Relaxed structures from a DFT study of these cases:
- (cyclopentadienyl)tris(dimethylamido)hafnium adsorbed on a full inhibitor layer of butyltrihydroxysilane (bound by Si(nBu)(OH)3 + H* → SiC4H11O2* + H2O; 2.8 per nm²) on amorphous SiO2 with 4.1 OH per nm²
- the reaction [C4H10O2Si]H* + HfCp(NMe2)3 → [C4H10O2Si]Hf(C5H5)(NMe2)2* + HNMe2 (HfCp(NMe2)3 = (cyclopentadienyl)tris(dimethylamido)hafnium) at a full inhibitor layer of butyltrihydroxysilane (bound by Si(nBu)(OH)3 + H* → SiC4H11O2* + H2O; 2.8 per nm²) on amorphous SiO2 with 4.1 OH per nm²
- the reaction O-H* + HfCp(NMe2)3 → O-Hf(C5H5)(NMe2)2* + HNMe2 (HfCp(NMe2)3 = (cyclopentadienyl)tris(dimethylamido)hafnium) at a full inhibitor layer of butyltrihydroxysilane (bound by Si(nBu)(OH)3 + H* → SiC4H11O2* + H2O; 2.8 per nm²) on amorphous SiO2 with 4.1 OH per nm²
- (cyclopentadienyl)tris(dimethylamido)hafnium adsorbed on a full inhibitor layer of butyltrihydroxysilane (bound by Si(nBu)(OH)3 + H* → SiC4H11O2* + H2O; 2.8 per nm²), less one molecule per cell, on amorphous SiO2 with 4.1 OH per nm²
- the reaction O-H* + HfCp(NMe2)3 → O-Hf(C5H5)(NMe2)2* + HNMe2 (HfCp(NMe2)3 = (cyclopentadienyl)tris(dimethylamido)hafnium) at a full inhibitor layer of butyltrihydroxysilane (bound by Si(nBu)(OH)3 + H* → SiC4H11O2* + H2O; 2.8 per nm²), less one molecule per cell, on amorphous SiO2 with 4.1 OH per nm²
- the reaction [C4H10O2Si]H* + HfCp(NMe2)3 → [C4H10O2Si]Hf(C5H5)(NMe2)2* + HNMe2 (HfCp(NMe2)3 = (cyclopentadienyl)tris(dimethylamido)hafnium) at a full inhibitor layer of butyltrihydroxysilane (bound by Si(nBu)(OH)3 + H* → SiC4H11O2* + H2O; 2.8 per nm²), less one molecule per cell, on amorphous SiO2 with 4.1 OH per nm²

They can include metastable forms and reference structures, such as a clean host or a free molecule. Learned potentials proposed many of the starting structures, and made any amorphous part.

A slab (C16H52O68Si33), relaxed in r2SCAN+rVV10 with the first 34 atoms held:
169
Lattice="12.0481 0 0 -0.1842 12.0409 0 0 0 30" pbc="T T F"
H 6.495 8.504 6
H 1.397 2.37 6.221
H 5.891 4.253 6.189
H 11.44 11.547 6.236
O 0.269 11.591 6.618
O 0.771 2.226 6.933
O 8.161 3.645 7.092
H 10.633 4.226 7.212
Si 6.606 3.958 7.436
Si 6.571 8.685 7.449
Si 0.771 0.764 7.654
O 7.192 10.182 7.744
H 2.94 4.14 7.884
Si 9.444 3.98 8.027
O 5.941 2.668 8.148
O 7.549 7.546 8.092
O 5.076 8.57 8.086
O 2.237 0.405 8.21
O 6.488 5.182 8.481
O 9.145 0.083 8.704
O 11.695 0.874 8.784
O 9.067 5.368 8.81
O 3.884 10.753 8.875
O 9.703 2.679 8.951
Si 7.654 6.183 8.968
Si 7.948 10.878 9.001
Si 3.326 0.06 9.346
Si 10.2 1.178 9.301
Si 4.285 9.267 9.312
O 8.806 9.659 9.647
O 2.968 8.441 9.835
O 6.863 11.426 10.101
O 5.329 9.28 10.562
O 2.308 11.819 10.685
Si 3.015 4.305 9.337
O 3.011 5.897 9.492
O 4.471 1.166 9.664
Si 5.369 2.515 9.675
O 4.386 3.748 9.989
O 1.805 3.611 10.169
O 7.323 6.464 10.52
Si 2.835 7.034 10.598
O 6.522 2.623 10.838
O 10.314 1.083 10.901
Si 9.21 9.486 11.207
O 1.383 6.812 11.29
O 10.693 10.043 11.416
O 11.725 3.244 11.542
O 4.115 7.042 11.614
Si 1.29 3.34 11.683
O 9.029 7.979 11.732
Si 7.097 11.47 11.705
Si 10.457 2.328 11.926
O 9.037 3.161 11.859
Si 4.964 8.413 11.93
Si 7.68 7.1 11.957
Si 2.01 0.325 12.121
O 7.945 0.842 12.061
Si 7.586 2.407 12.052
O 8.187 10.359 12.103
O 2.002 1.966 12.238
O 0.293 11.93 12.29
O 6.415 7.979 12.501
O 1.627 4.614 12.657
Si 11.469 10.64 12.698
O 5.847 11.281 12.705
Si 1.076 6.158 12.753
O 3.941 9.295 12.818
O 8.021 5.966 13.036
O 0.435 9.457 13.105
O 11.597 6.194 13.316
O 2.721 11.665 13.281
O 10.723 1.806 13.414
O 7.136 2.722 13.582
H 9.211 3.833 13.849
O 1.837 7.199 13.759
O 10.402 11.191 13.807
Si 3.344 10.297 13.943
H 4.365 6.165 14.215
Si 1.103 8.572 14.296
H 7.961 10.219 14.375
Si 5.952 11.223 14.361
Si 10.355 0.637 14.473
H 1.893 1.952 14.613
Si 8.461 5.772 14.587
O 9.178 4.303 14.69
O 8.811 0.916 14.848
O 4.684 6.833 14.829
O 7.119 10.221 14.839
O 6.245 0.681 14.913
Si 7.421 1.777 14.917
Si 11.258 6.642 14.887
O 2.251 9.543 14.875
O 4.546 10.688 14.926
O 9.656 6.78 15.037
O 11.878 8.128 15.182
O 1.339 2.381 15.271
O 7.195 5.958 15.531
O 11.324 0.736 15.738
O -0.034 5.623 15.879
H 2.058 3.771 15.95
H 2.856 7.118 16.031
Si 5.699 6.39 16.051
O 7.326 2.601 16.269
O 2.409 4.606 16.326
H 2.164 11.813 16.274
Si 0.583 1.453 16.427
H 9.688 3.791 16.391
H 6.478 8.579 16.607
H 4.178 4.82 16.685
O 2.114 7.139 16.652
O 5.133 5.024 16.752
Si 1.318 5.716 16.851
H 9.926 10.495 16.859
H 7.748 11.715 17
C 1.766 0.21 17.092
C 5.835 7.869 17.139
H 8.601 9.347 17.067
H 4.854 8.355 17.205
O 9.622 3.397 17.277
H 0.316 10.512 17.317
C 9.14 10.167 17.545
O 0.098 2.481 17.569
H 11.224 2.814 17.551
H 2.492 0.776 17.692
Si 8.081 2.962 17.688
H 2.633 9.785 17.818
H 6.411 4.419 17.879
C 0.968 11.134 17.941
C 8.215 11.322 17.908
H 10.005 0.7 18.064
O 7.24 4.186 18.338
H 10.675 5.445 18.297
H 9.637 9.768 18.434
H 7.196 6.866 18.518
H 11.255 7.088 18.45
H 7.391 10.958 18.534
C 9.128 0.399 18.645
C 0.76 5.565 18.6
C 6.372 7.588 18.552
C 2.021 10.249 18.599
H 0.322 11.566 18.716
C 11.382 6.072 18.848
C 8.243 1.618 18.947
H 0.829 4.514 18.896
H 0.754 8.525 18.878
H 6.797 8.507 18.972
H 4.806 6.196 19.056
H 1.473 6.114 19.226
H 2.693 10.878 19.195
H 7.241 1.299 19.254
C 5.288 7.076 19.495
C 1.401 9.171 19.474
H 4.506 7.842 19.573
H 9.335 12.033 19.584
H 8.639 2.16 19.817
H 2.161 8.54 19.938
H 8.872 5.817 20.012
H 9.374 7.498 20.163
C 11 6.07 20.323
H 0.796 9.61 20.271
C 9.553 6.488 20.542
H 11.162 5.065 20.727
H 6.544 5.91 20.813
C 5.824 6.728 20.876
H 11.676 6.734 20.872
H 6.332 7.584 21.328
H 5.023 6.42 21.55
H 9.281 6.477 21.599

A slab (C16H52O68Si33), relaxed in r2SCAN+rVV10 with the first 34 atoms held:
169
Lattice="12.0481 0 0 -0.1842 12.0409 0 0 0 30" pbc="T T F"
H 6.495 8.504 6
H 1.397 2.37 6.221
H 5.891 4.253 6.189
H 11.44 11.547 6.236
O 0.269 11.591 6.618
O 0.771 2.226 6.933
O 8.161 3.645 7.092
H 10.633 4.226 7.212
Si 6.606 3.958 7.436
Si 6.571 8.685 7.449
Si 0.771 0.764 7.654
O 7.192 10.182 7.744
H 2.94 4.14 7.884
Si 9.444 3.98 8.027
O 5.941 2.668 8.148
O 7.549 7.546 8.092
O 5.076 8.57 8.086
O 2.237 0.405 8.21
O 6.488 5.182 8.481
O 9.145 0.083 8.704
O 11.695 0.874 8.784
O 9.067 5.368 8.81
O 3.884 10.753 8.875
O 9.703 2.679 8.951
Si 7.654 6.183 8.968
Si 7.948 10.878 9.001
Si 3.326 0.06 9.346
Si 10.2 1.178 9.301
Si 4.285 9.267 9.312
O 8.806 9.659 9.647
O 2.968 8.441 9.835
O 6.863 11.426 10.101
O 5.329 9.28 10.562
O 2.308 11.819 10.685
Si 3.011 4.305 9.34
O 2.984 5.896 9.517
O 4.469 1.169 9.665
Si 5.367 2.52 9.673
O 4.388 3.756 9.982
O 1.812 3.592 10.172
O 7.313 6.467 10.517
Si 2.821 7.041 10.617
O 6.53 2.634 10.822
O 10.329 1.074 10.897
Si 9.207 9.483 11.209
O 1.39 6.826 11.35
O 10.699 10.013 11.425
O 11.737 3.242 11.553
O 4.111 7.054 11.63
Si 1.301 3.337 11.69
O 9.017 7.978 11.734
Si 7.104 11.485 11.705
O 9.059 3.167 11.821
Si 10.468 2.322 11.916
Si 4.972 8.424 11.929
O 7.957 0.857 12.04
Si 7.603 2.426 12.025
Si 7.68 7.084 11.96
Si 2.005 0.317 12.123
O 8.185 10.363 12.102
O 1.993 1.955 12.254
O 0.292 11.907 12.291
O 6.409 7.958 12.516
O 1.654 4.604 12.664
Si 11.477 10.613 12.705
O 5.855 11.312 12.713
Si 1.112 6.144 12.814
O 3.977 9.288 12.864
O 8.04 5.946 13.023
O 0.45 9.439 13.126
O 2.718 11.651 13.273
O 10.711 1.788 13.403
H 4.607 5.904 13.448
O 11.645 6.147 13.409
O 7.178 2.75 13.552
H 9.341 3.796 13.792
O 1.874 7.19 13.815
O 10.398 11.168 13.802
Si 3.348 10.309 13.962
O 5.052 5.312 14.06
Si 1.118 8.56 14.328
H 7.944 10.257 14.402
Si 5.947 11.284 14.372
Si 10.339 0.615 14.457
H 1.729 2.124 14.532
O 9.343 4.296 14.615
Si 8.509 5.701 14.557
O 8.794 0.891 14.831
O 6.234 0.746 14.915
Si 7.44 1.812 14.886
Si 11.24 6.642 14.948
O 2.261 9.549 14.899
O 7.105 10.281 14.872
O 4.539 10.75 14.937
O 9.631 6.783 15.03
H 5.576 8.186 14.974
O 1.186 2.503 15.23
O 11.882 8.124 15.201
O 7.249 5.73 15.536
Si 5.603 5.852 15.501
O 11.298 0.714 15.73
C 5.169 7.623 15.82
H 4.081 7.747 15.775
H 1.931 3.859 15.996
O 11.886 5.659 16.05
O 7.399 2.7 16.195
H 2.078 11.871 16.185
Si 0.52 1.517 16.39
H 9.704 3.952 16.413
O 2.272 4.642 16.479
H 4.137 4.658 16.666
O 5.101 4.822 16.669
O 1.804 7.189 16.908
C 1.799 0.359 17.026
Si 1.149 5.687 17.06
C 5.732 8.238 17.112
H 5.619 9.326 17.064
H 6.811 8.053 17.165
O 9.612 3.61 17.317
H 2.597 0.981 17.453
H 11.132 2.873 17.511
H 2.57 7.389 17.456
O -0.014 2.483 17.561
Si 8.12 2.97 17.649
H 0.378 10.728 17.625
H 8.934 0.722 17.827
H 2.758 10.014 17.808
H 6.388 4.312 17.95
C 1.132 11.39 18.068
C 5.081 7.74 18.397
H 4.006 7.971 18.368
O 7.155 3.986 18.455
H 5.167 6.652 18.472
C 8.456 1.395 18.552
C 2.27 10.547 18.633
H 7.511 0.917 18.832
H 3.447 4.897 18.833
C 0.622 5.406 18.809
H 0.216 4.399 18.909
H 0.634 11.918 18.89
H 11.831 6.09 18.985
H 1.929 2.918 19.122
H 3.028 11.214 19.059
H 1.074 8.856 19.269
H 10.255 2.12 19.524
H 10.128 11.666 19.5
C 5.669 8.394 19.638
H 5.546 9.48 19.603
H 6.737 8.182 19.716
C 1.791 9.565 19.692
C 9.369 1.529 19.779
C 2.926 4.735 19.782
H 2.046 6.695 19.813
H 3.492 2.644 19.902
C 2.588 3.256 19.924
C 1.709 5.655 19.871
H 2.619 8.996 20.119
C 9.833 0.179 20.316
H 5.19 8.03 20.549
H 1.295 10.09 20.512
H 8.849 2.082 20.569
H 3.636 5.025 20.563
H 8.776 11.628 20.615
H 2.078 3.065 20.872
H 1.258 5.545 20.863
H 11.69 0.876 21.184
C 10.802 0.313 21.482
H 10.945 11.38 21.847
H 10.341 0.845 22.317

A slab (C16H52O68Si33), relaxed in r2SCAN+rVV10 with the first 34 atoms held:
169
Lattice="12.0481 0 0 -0.1842 12.0409 0 0 0 30" pbc="T T F"
H 6.495 8.504 6
H 1.397 2.37 6.221
H 5.891 4.253 6.189
H 11.44 11.547 6.236
O 0.269 11.591 6.618
O 0.771 2.226 6.933
O 8.161 3.645 7.092
H 10.633 4.226 7.212
Si 6.606 3.958 7.436
Si 6.571 8.685 7.449
Si 0.771 0.764 7.654
O 7.192 10.182 7.744
H 2.94 4.14 7.884
Si 9.444 3.98 8.027
O 5.941 2.668 8.148
O 7.549 7.546 8.092
O 5.076 8.57 8.086
O 2.237 0.405 8.21
O 6.488 5.182 8.481
O 9.145 0.083 8.704
O 11.695 0.874 8.784
O 9.067 5.368 8.81
O 3.884 10.753 8.875
O 9.703 2.679 8.951
Si 7.654 6.183 8.968
Si 7.948 10.878 9.001
Si 3.326 0.06 9.346
Si 10.2 1.178 9.301
Si 4.285 9.267 9.312
O 8.806 9.659 9.647
O 2.968 8.441 9.835
O 6.863 11.426 10.101
O 5.329 9.28 10.562
O 2.308 11.819 10.685
Si 3.011 4.306 9.338
O 3.019 5.901 9.488
O 4.477 1.162 9.661
Si 5.367 2.516 9.671
O 4.381 3.744 9.989
O 1.795 3.634 10.175
O 7.317 6.465 10.518
Si 2.839 7.033 10.597
O 6.542 2.632 10.809
O 10.335 1.076 10.899
Si 9.209 9.486 11.209
O 1.398 6.809 11.312
O 10.699 10.022 11.429
O 11.744 3.241 11.582
O 4.118 7.048 11.617
Si 1.313 3.33 11.699
O 9.024 7.979 11.732
Si 7.102 11.489 11.704
O 9.067 3.166 11.833
Si 10.477 2.315 11.929
Si 4.981 8.41 11.926
O 7.96 0.86 12.046
Si 7.608 2.43 12.017
Si 7.686 7.087 11.956
Si 2.015 0.318 12.132
O 8.178 10.36 12.101
O 2.017 1.948 12.199
O 0.307 11.889 12.327
O 6.422 7.964 12.514
O 1.673 4.604 12.672
Si 11.46 10.615 12.725
O 5.853 11.327 12.714
Si 1.129 6.143 12.778
O 4.004 9.267 12.882
O 8.048 5.95 13.023
O 0.383 9.409 13.183
O 2.742 11.629 13.256
O 10.698 1.776 13.418
O 11.662 6.173 13.372
O 7.152 2.77 13.535
H 9.364 3.829 13.78
H 4.345 5.896 13.766
O 1.908 7.189 13.77
O 10.353 11.173 13.793
Si 3.368 10.304 13.959
O 5.099 5.464 14.175
Si 1.143 8.539 14.328
H 7.926 10.257 14.33
Si 5.946 11.31 14.372
Si 10.304 0.612 14.469
Si 8.536 5.73 14.549
O 9.326 4.301 14.62
O 8.767 0.941 14.849
O 6.209 0.775 14.918
Si 7.409 1.847 14.876
Si 11.274 6.608 14.925
O 2.282 9.531 14.889
O 7.133 10.339 14.87
O 4.55 10.753 14.944
O 9.671 6.811 14.994
H 5.687 8.315 15.113
O 0.975 2.452 15.316
O -0.055 8.036 15.289
O 7.3 5.802 15.562
Si 5.67 6.001 15.607
H 1.4 3.24 15.679
O 11.222 0.642 15.775
H 4.185 7.903 15.913
O 11.865 5.536 15.969
C 5.271 7.761 15.961
H 2.094 11.883 16.135
O 7.328 2.76 16.182
H 9.771 3.843 16.362
Si 0.445 1.41 16.461
H 4.81 4.16 16.571
O 5.092 5.045 16.824
O 2.034 6.703 16.912
C 1.772 0.261 17.01
H 2.914 6.368 17.122
H 5.621 9.452 17.236
O 9.647 3.497 17.261
Si 0.826 5.657 17.279
H 6.912 8.272 17.282
C 5.821 8.375 17.257
H 0.51 10.476 17.438
H 2.527 0.893 17.501
O 1.587 4.23 17.496
Si 8.118 2.968 17.615
H 11.077 2.642 17.687
O 11.944 2.185 17.802
H 2.933 9.986 17.764
H 8.881 0.696 17.887
H 1.025 3.509 17.853
H 6.562 4.524 18.014
C 1.159 11.186 17.966
C 8.332 1.389 18.539
O 7.273 4.05 18.471
H 4.128 7.813 18.454
C 5.221 7.792 18.532
H 5.502 6.74 18.635
H 11.546 7.217 18.566
C 2.341 10.436 18.57
H 7.349 0.94 18.707
H 10.919 5.592 18.715
C 11.85 6.174 18.724
H 0.555 11.608 18.777
H 1.304 8.602 19.042
H 2.996 11.157 19.072
C 1.896 9.364 19.553
H 9.989 2.143 19.719
H 5.321 9.598 19.727
C 5.656 8.558 19.773
H 9.99 11.737 19.81
C 9.085 1.546 19.871
H 6.745 8.565 19.864
H 7.594 11.046 19.913
H 1.492 6.504 20.046
H 2.745 8.866 20.024
C 0.505 6.028 20.078
H 0.691 4.967 20.279
H 1.28 9.793 20.348
C 9.49 0.211 20.496
H 8.459 2.106 20.573
H 5.25 8.115 20.684
C 8.127 11.345 20.817
H 11.569 7.685 21.018
C 11.754 6.627 21.23
H 10.771 6.146 21.271
H 8.452 10.432 21.319
H 10.061 0.41 21.408
H 7.411 11.847 21.473
C 0.415 6.484 22.569
H 1.385 6.986 22.552
H 0.592 5.433 22.809
H 11.879 6.916 23.383

A slab (C27H75HfN3O68Si33), relaxed in r2SCAN+rVV10 with the first 34 atoms held:
207
Lattice="12.0481 0 0 -0.1842 12.0409 0 0 0 32.5" pbc="T T F"
H 6.495 8.504 6
H 1.397 2.37 6.221
H 5.891 4.253 6.189
H 11.44 11.547 6.236
O 0.269 11.591 6.618
O 0.771 2.226 6.933
O 8.161 3.645 7.092
H 10.633 4.226 7.212
Si 6.606 3.958 7.436
Si 6.571 8.685 7.449
Si 0.771 0.764 7.654
O 7.192 10.182 7.744
H 2.94 4.14 7.884
Si 9.444 3.98 8.027
O 5.941 2.668 8.148
O 7.549 7.546 8.092
O 5.076 8.57 8.086
O 2.237 0.405 8.21
O 6.488 5.182 8.481
O 9.145 0.083 8.704
O 11.695 0.874 8.784
O 9.067 5.368 8.81
O 3.884 10.753 8.875
O 9.703 2.679 8.951
Si 7.654 6.183 8.968
Si 7.948 10.878 9.001
Si 3.326 0.06 9.347
Si 10.2 1.178 9.301
Si 4.285 9.267 9.312
O 8.806 9.659 9.647
O 2.968 8.441 9.835
O 6.863 11.426 10.101
O 5.329 9.28 10.562
O 2.308 11.819 10.685
Si 3.013 4.323 9.333
O 3.029 5.915 9.514
O 4.471 1.166 9.667
Si 5.365 2.522 9.68
O 4.372 3.748 9.979
O 1.783 3.672 10.161
O 7.237 6.544 10.471
Si 2.823 7.047 10.615
O 10.306 1.05 10.897
O 6.496 2.656 10.86
Si 9.254 9.474 11.182
O 1.381 6.834 11.323
O 10.767 9.963 11.344
O 11.716 3.235 11.502
O 4.1 7.083 11.65
O 9.043 3.162 11.689
Si 1.272 3.363 11.666
O 9.015 7.975 11.712
Si 7.129 11.432 11.752
Si 10.441 2.334 11.875
Si 7.655 7.114 11.906
Si 4.968 8.459 11.944
Si 7.615 2.436 12.021
Si 1.978 0.37 12.088
O 7.865 0.857 12.064
O 8.309 10.403 12.077
O 2.003 1.996 12.183
O 0.26 11.973 12.193
O 6.401 7.972 12.539
Si 11.505 10.643 12.603
O 1.554 4.623 12.677
H 4.728 5.756 12.776
O 8.02 5.87 12.832
Si 1.016 6.163 12.769
O 3.942 9.317 12.852
O 6.053 11.082 12.923
O 0.523 9.506 13.03
O 5.176 5.021 13.213
O 11.508 6.224 13.26
O 2.637 11.688 13.277
O 10.651 1.838 13.386
O 7.439 2.797 13.606
O 10.449 11.177 13.716
O 1.76 7.175 13.82
H 9.175 3.622 13.949
Si 3.292 10.337 13.935
Si 1.045 8.586 14.262
Si 10.369 0.602 14.398
Si 8.39 5.633 14.375
O 9.406 4.366 14.516
Si 5.98 11.277 14.6
O 6.23 0.84 14.826
O 8.829 0.799 14.837
Si 5.422 4.905 14.812
Si 11.029 6.721 14.769
H 2.389 1.001 14.918
Si 7.505 1.801 14.938
O 9.397 6.827 14.88
O 2.219 9.526 14.873
O 4.438 10.84 14.913
O 11.712 8.193 15.029
O 5.457 3.311 15.164
O 6.972 5.467 15.157
O 1.869 1.622 15.439
H 5.783 8.346 15.38
H 4.643 2.918 15.49
O 11.385 0.699 15.633
H 3.181 5.069 15.562
O 6.914 10.558 15.649
H 3.907 6.656 15.653
H 9.081 9.435 15.712
C 4.089 5.604 15.883
O 11.624 5.735 15.891
H 10.301 3.864 16.057
H 10.61 10.226 16.132
Si 0.728 1.017 16.45
O 7.727 2.53 16.355
C 5.721 8.254 16.452
C 9.691 9.804 16.534
H 8.616 11.493 16.594
H 4.282 11.759 16.822
O 10.192 3.398 16.904
H 7.432 5.141 16.933
H 3.779 9.222 16.941
H 2.123 11.27 16.907
H 7.678 7.304 16.957
H 0.505 10.684 17.118
H 5.066 1.34 17.18
H 2.283 7.136 17.205
O 1.336 7.306 17.171
H 9.958 8.976 17.192
H 11.521 2.619 17.336
Si 0.351 5.998 17.334
C 6.731 7.711 17.28
C 4.682 8.73 17.274
N 8.926 10.817 17.293
C 1.152 11.541 17.335
H 3.497 3.386 17.392
C 4.287 5.401 17.397
O 0.363 2.21 17.501
Si 8.638 3.331 17.457
C 4.798 0.373 17.621
H 1.022 3.806 17.604
O 8.014 4.822 17.637
H 5.238 3.481 17.657
O 1.306 4.74 17.658
H 5.214 5.874 17.718
H 10.391 0.38 17.834
Hf 6.742 10.149 17.815
C 4.283 3.959 17.898
H 3.493 5.922 17.941
H 10.328 6.994 18.153
H 3.951 0.547 18.297
C 9.781 11.521 18.275
N 5.741 11.85 18.347
C 11.1 6.362 18.608
C 6.284 7.802 18.62
C 5.031 8.442 18.622
H 10.596 10.869 18.578
H 10.583 5.42 18.821
C 1.313 11.682 18.857
H 3.092 10.509 19.039
H 2.011 0.577 19.103
C 8.804 2.568 19.132
H 1.617 9.57 19.123
H 8.321 1.591 19.151
H 9.519 9.127 19.189
H 9.2 11.774 19.157
H 6.149 1.646 19.343
H 9.872 2.374 19.294
H 0.33 11.769 19.332
C 4.056 3.902 19.403
H 6.823 7.445 19.484
H 4.431 8.665 19.491
C 2.078 10.508 19.456
C 6.081 0.575 19.572
H 3.073 4.307 19.653
H -0.064 8.008 19.686
N 7.653 9.973 19.706
H 4.107 2.879 19.782
H 4.81 4.494 19.931
C 11.606 7.004 19.906
H 1.545 6.16 19.987
C 8.862 9.263 20.046
H 6.972 0.276 20.119
H 7.198 3.613 20.142
H 0.045 4.179 20.117
H 5.206 0.451 20.232
H 8.736 4.426 20.245
C 8.27 3.434 20.279
H 8.64 8.252 20.432
C 0.651 6.209 20.62
H 10.764 7.135 20.595
H 5.776 10.317 20.627
H 9.444 9.772 20.832
C 6.759 9.902 20.849
C 0.222 4.796 21
C 2.146 10.553 20.975
H 6.61 8.864 21.196
H 2.613 11.48 21.32
H 2.726 9.719 21.378
H 1.147 10.504 21.416
H 0.946 6.756 21.521
C 8.514 2.812 21.647
H 0.989 4.297 21.595
H 11.349 4.815 21.59
H 8.037 1.826 21.686
H 7.164 10.466 21.703
H 9.589 2.636 21.772
H 6.921 3.855 22.683
C 7.996 3.684 22.782
H 8.487 4.66 22.777
H 8.173 3.227 23.757

A slab (C25H68HfN2O68Si33), relaxed in r2SCAN+rVV10 with the first 34 atoms held:
197
Lattice="12.0481 0 0 -0.1842 12.0409 0 0 0 32.5" pbc="T T F"
H 6.495 8.504 6
H 1.397 2.37 6.221
H 5.891 4.253 6.189
H 11.44 11.547 6.236
O 0.269 11.591 6.618
O 0.771 2.226 6.933
O 8.161 3.645 7.092
H 10.633 4.226 7.212
Si 6.606 3.958 7.436
Si 6.571 8.685 7.449
Si 0.771 0.764 7.654
O 7.192 10.182 7.744
H 2.94 4.14 7.884
Si 9.444 3.98 8.027
O 5.941 2.668 8.148
O 7.549 7.546 8.092
O 5.076 8.57 8.086
O 2.237 0.405 8.21
O 6.488 5.182 8.481
O 9.145 0.083 8.704
O 11.695 0.874 8.784
O 9.067 5.368 8.81
O 3.884 10.753 8.875
O 9.703 2.679 8.951
Si 7.654 6.183 8.968
Si 7.948 10.878 9.001
Si 3.326 0.06 9.347
Si 10.2 1.178 9.301
Si 4.285 9.267 9.312
O 8.806 9.659 9.647
O 2.968 8.441 9.835
O 6.863 11.426 10.101
O 5.329 9.28 10.562
O 2.308 11.819 10.685
Si 3.014 4.318 9.336
O 3.028 5.911 9.515
O 4.477 1.164 9.667
Si 5.366 2.521 9.674
O 4.376 3.747 9.984
O 1.789 3.656 10.161
O 7.25 6.528 10.479
Si 2.819 7.046 10.613
O 6.522 2.662 10.831
O 10.303 1.034 10.896
Si 9.234 9.481 11.199
O 1.379 6.823 11.323
O 10.737 9.986 11.4
O 11.739 3.197 11.515
O 4.095 7.087 11.648
Si 1.296 3.333 11.673
O 9.011 7.975 11.72
Si 7.122 11.456 11.729
O 9.079 3.15 11.763
Si 10.474 2.289 11.899
Si 7.66 7.101 11.917
Si 4.974 8.454 11.948
Si 7.619 2.444 12.009
Si 1.997 0.345 12.111
O 7.887 0.866 12.056
O 8.257 10.391 12.091
O 2.044 1.975 12.177
O 0.274 11.955 12.228
O 6.408 7.967 12.537
O 1.58 4.604 12.67
Si 11.507 10.637 12.66
H 4.674 5.828 12.834
Si 1.023 6.138 12.766
O 5.958 11.174 12.826
O 8.023 5.862 12.854
O 3.988 9.294 12.907
O 0.518 9.486 13.067
O 5.19 5.135 13.264
O 11.515 6.184 13.262
O 2.664 11.634 13.266
O 10.695 1.79 13.401
O 7.304 2.816 13.566
H 9.374 3.694 13.742
O 1.769 7.145 13.818
O 10.475 11.165 13.801
Si 3.303 10.318 13.974
Si 1.055 8.549 14.282
H 5.098 2.764 14.39
Si 8.397 5.574 14.389
Si 10.362 0.597 14.453
O 9.412 4.298 14.489
Si 5.931 11.345 14.479
O 8.803 0.834 14.786
O 6.196 0.892 14.79
Si 11.044 6.666 14.78
Si 7.515 1.823 14.888
Si 5.411 4.932 14.859
O 9.411 6.76 14.912
O 2.244 9.473 14.895
O 11.723 8.139 15.044
O 4.458 10.847 14.951
O 5.097 3.354 15.148
O 1.287 2.214 15.162
O 7.007 5.37 15.204
H 2.124 2.662 15.318
H 6.311 7.962 15.44
O 7.019 10.605 15.37
O 11.291 0.756 15.746
H 3.254 5.322 15.719
H 4.138 6.834 15.762
O 11.654 5.67 15.886
C 4.219 5.769 15.998
H 9.604 9.478 16.013
H 10.166 3.869 16.112
O 7.626 2.604 16.275
Si 0.638 1.331 16.384
H 1.339 11.13 16.366
C 6.3 8.07 16.514
H 2.796 0.232 16.672
H 10.895 10.471 16.682
H 4.294 8.963 16.905
H 5.468 0.819 17.005
O 10.049 3.464 16.988
C 10.06 9.811 16.95
C 1.581 12.022 16.954
H 2.347 7.009 17.105
O 1.411 7.232 17.106
H 8.339 7.391 17.091
H 7.383 5.162 17.238
Si 0.401 5.95 17.316
C 5.243 8.609 17.281
Hf 7.136 10.259 17.347
C 7.376 7.783 17.379
H 11.385 2.69 17.516
Si 8.501 3.237 17.512
C 4.453 5.557 17.507
H 10.492 8.932 17.451
H 3.578 3.588 17.58
H 5.329 3.592 17.596
O 0.213 2.252 17.672
H 0.99 3.789 17.739
O 1.358 4.692 17.652
H 5.394 6.022 17.809
N 9.097 10.496 17.789
O 7.808 4.647 17.935
C 4.449 4.11 17.985
C 5.513 0.709 18.088
H 3.681 6.09 18.077
H 10.378 6.939 18.123
H 1.923 9.571 18.176
C 1.526 11.664 18.444
H 4.488 0.559 18.461
H 5.864 1.664 18.499
H 3.359 10.538 18.461
N 6.201 11.665 18.494
C 11.165 6.34 18.596
C 5.661 8.638 18.631
C 6.981 8.143 18.696
C 2.316 10.402 18.773
H 0.487 11.517 18.757
H 10.468 11.7 18.843
H 8.057 1.296 18.934
H 10.67 5.399 18.861
H 2.079 0.465 19.04
H 9.718 1.81 18.993
C 8.688 2.186 19.013
C 9.698 10.938 19.026
C 4.433 4.047 19.506
H 5.075 9 19.462
H 0.016 8.044 19.557
H 7.589 8.039 19.583
H 10.183 10.104 19.56
H 8.955 11.383 19.69
C 11.682 7.06 19.847
H 4.473 3.019 19.871
H 3.521 4.504 19.898
H 5.289 4.586 19.923
C 6.144 11.511 19.936
H 1.616 6.215 19.954
H 0.115 4.248 20.224
C 8.446 2.92 20.34
H 8.936 3.9 20.328
C 2.256 10.046 20.253
H 6.803 10.712 20.287
H 5.123 11.282 20.278
H 6.639 0.396 20.442
H 7.377 3.131 20.452
H 10.844 7.239 20.533
H 2.784 9.113 20.468
C 0.732 6.304 20.596
H 1.221 9.918 20.581
H 2.697 10.835 20.868
C 0.308 4.917 21.065
H 10.03 1.976 21.436
C 8.951 2.139 21.547
H 1.04 6.904 21.458
H 8.495 1.142 21.556
H 1.084 4.453 21.675
H 11.444 4.97 21.667
C 8.665 2.849 22.862
H 9.127 3.839 22.878
H 7.591 2.986 23.006
H 9.048 2.289 23.717
